Relaxed structures: P63/mmc TiSe(10-10) on Pm-3m MgAg(110)

4 cells of TiSe(10-10) on 6 of MgAg(110), with [0001] along [001]; the film is strained by +2.1% and −2.7% in the plane and +1.1% along its normal. The learned potential PET-MAD placed the film on the substrate, for up to three pairs of terminations. DFT then relaxed up to 6 Å on each side of the interface, with the rest of the substrate held and the rest of the film rigid, and the same atoms of each slab alone.

The interface (30 Ag, 30 Mg, 32 Se and 32 Ti atoms), relaxed in r2SCAN+rVV10:
124
Lattice="6.5716 0 0 0 13.9405 0 0 0 35.84" pbc="T T F"
Mg 0.001 0.001 6.761
Mg 3.287 0.001 6.761
Mg 0.001 4.648 6.761
Mg 3.287 4.648 6.761
Mg 0.001 9.295 6.761
Mg 3.287 9.295 6.761
Ag 1.644 2.325 6.977
Ag 4.93 2.325 6.977
Ag 1.644 6.972 6.977
Ag 4.93 6.972 6.977
Ag 1.644 11.618 6.977
Ag 4.93 11.618 6.977
Ag 1.643 4.645 9.117
Ag 4.928 4.645 9.117
Ag 1.643 9.292 9.117
Ag 4.928 9.292 9.117
Ag 1.643 13.939 9.117
Ag 4.928 13.939 9.117
Mg 0.001 2.321 9.192
Mg 3.286 2.321 9.192
Mg 0.001 6.968 9.192
Mg 3.286 6.968 9.192
Mg 0.001 11.615 9.192
Mg 3.286 11.615 9.192
Mg 0 0 11.457
Mg 3.286 0 11.457
Ag 1.643 2.323 11.457
Ag 4.929 2.323 11.457
Mg 0 4.647 11.457
Mg 3.286 4.647 11.457
Ag 1.643 6.97 11.457
Ag 4.929 6.97 11.457
Mg 0 9.294 11.457
Mg 3.286 9.294 11.457
Ag 1.643 11.617 11.457
Ag 4.929 11.617 11.457
Ag 4.993 0.061 13.695
Ag 4.923 9.332 13.749
Ag 1.608 0.012 13.838
Mg 3.328 2.337 13.758
Mg 6.568 2.366 13.763
Ag 4.925 4.616 13.75
Mg 3.308 7 13.819
Mg 6.466 6.977 13.759
Mg 3.325 11.637 13.791
Mg 6.488 11.633 13.754
Ag 1.652 4.715 13.89
Ag 1.592 9.293 13.895
Ag 1.511 11.739 15.84
Ag 1.675 2.315 15.88
Ag 1.444 7.006 15.877
Mg 3.475 13.915 15.94
Mg 3.423 4.721 16.131
Mg 3.34 9.354 16.076
Mg 6.549 0.108 16.236
Ag 4.973 2.324 16.218
Mg 6.5 4.609 16.169
Mg 6.443 9.359 16.197
Ag 5.085 11.723 16.546
Ag 5.277 6.953 16.92
Se 2.332 0.196 18.187
Se 1.82 3.814 18.156
Se 2.509 7.215 18.234
Se 1.888 10.542 18.165
Ti 3.775 2.33 18.892
Ti 0.429 12.683 18.966
Ti 0.497 5.875 19.064
Ti 3.847 9.267 19.116
Ti 0.517 1.678 19.186
Ti 3.707 12.105 19.227
Ti 3.728 5.184 19.314
Ti 0.572 8.609 19.345
Se 5.203 0.211 19.965
Se 5.603 3.695 20.001
Se 5.235 7.188 20.13
Se 5.644 10.678 20.063
Se 2.32 1.884 21.063
Se 1.919 12.325 21.095
Se 1.938 5.365 21.152
Se 2.35 8.849 21.177
Ti 0.428 0.398 21.865
Ti 3.818 3.865 21.921
Ti 3.818 10.858 21.931
Ti 0.471 7.359 21.987
Ti 0.506 3.307 22.116
Ti 3.745 13.773 22.105
Ti 3.755 6.795 22.178
Ti 0.519 10.29 22.164
Se 5.272 1.86 23.08
Se 5.562 5.337 23.109
Se 5.278 8.85 23.119
Se 5.562 12.343 23.092
Se 2.133 0.139 24.162
Se 2.133 3.624 24.162
Se 2.133 7.109 24.162
Se 2.133 10.595 24.162
Ti 0.535 1.881 25.175
Ti 3.731 1.88 25.174
Ti 0.535 5.367 25.175
Ti 3.731 5.365 25.174
Ti 0.535 8.852 25.175
Ti 3.731 8.851 25.174
Ti 0.535 12.337 25.175
Ti 3.731 12.336 25.174
Se 5.418 0.138 25.972
Se 5.418 3.623 25.972
Se 5.418 7.108 25.972
Se 5.418 10.593 25.972
Se 2.131 1.886 27.309
Se 2.131 5.371 27.309
Se 2.131 8.856 27.309
Se 2.131 12.341 27.309
Ti 0.288 0.145 27.929
Ti 3.976 0.142 27.927
Ti 0.288 3.63 27.929
Ti 3.976 3.628 27.927
Ti 0.288 7.115 27.929
Ti 3.976 7.113 27.927
Ti 0.288 10.601 27.929
Ti 3.976 10.598 27.927
Se 5.416 1.886 29.21
Se 5.416 5.372 29.21
Se 5.416 8.857 29.21
Se 5.416 12.342 29.21

The strained slab of P63/mmc TiSe(10-10) alone (32 Se and 32 Ti atoms), relaxed in r2SCAN+rVV10:
64
Lattice="6.5716 0 0 0 13.9405 0 0 0 25.6" pbc="T T F"
Se 2.321 0.23 7.158
Se 1.916 3.715 7.159
Se 2.321 7.2 7.159
Se 1.916 10.685 7.159
Ti 3.626 2.279 8.295
Ti 0.612 5.763 8.296
Ti 3.626 9.249 8.295
Ti 0.612 12.734 8.296
Ti 0.648 1.66 8.472
Ti 3.589 5.145 8.473
Ti 0.648 8.63 8.472
Ti 3.589 12.115 8.473
Se 5.222 0.209 9.052
Se 5.587 3.695 9.053
Se 5.222 7.18 9.052
Se 5.587 10.665 9.053
Se 2.31 1.881 10.353
Se 1.927 5.366 10.354
Se 2.31 8.851 10.353
Se 1.927 12.336 10.354
Ti 0.407 0.394 11.052
Ti 3.83 3.879 11.052
Ti 0.407 7.364 11.051
Ti 3.83 10.849 11.052
Ti 0.482 3.335 11.302
Ti 3.755 6.821 11.302
Ti 0.482 10.305 11.302
Ti 3.755 13.791 11.302
Se 5.252 1.873 12.235
Se 5.556 5.359 12.235
Se 5.252 8.844 12.235
Se 5.556 12.329 12.235
Se 2.118 0.148 13.314
Se 2.118 3.633 13.314
Se 2.118 7.118 13.314
Se 2.118 10.603 13.314
Ti 0.521 1.89 14.327
Ti 3.716 1.889 14.326
Ti 0.521 5.375 14.327
Ti 3.716 5.374 14.326
Ti 0.521 8.861 14.327
Ti 3.716 8.86 14.326
Ti 0.521 12.346 14.327
Ti 3.716 12.345 14.326
Se 5.403 0.147 15.123
Se 5.403 3.632 15.123
Se 5.403 7.117 15.123
Se 5.403 10.602 15.123
Se 2.116 1.895 16.461
Se 2.116 5.38 16.461
Se 2.116 8.865 16.461
Se 2.116 12.35 16.461
Ti 0.274 0.154 17.081
Ti 3.961 0.151 17.079
Ti 0.274 3.639 17.081
Ti 3.961 3.636 17.079
Ti 0.274 7.124 17.081
Ti 3.961 7.122 17.079
Ti 0.274 10.609 17.081
Ti 3.961 10.607 17.079
Se 5.401 1.895 18.362
Se 5.401 5.38 18.362
Se 5.401 8.865 18.362
Se 5.401 12.351 18.362
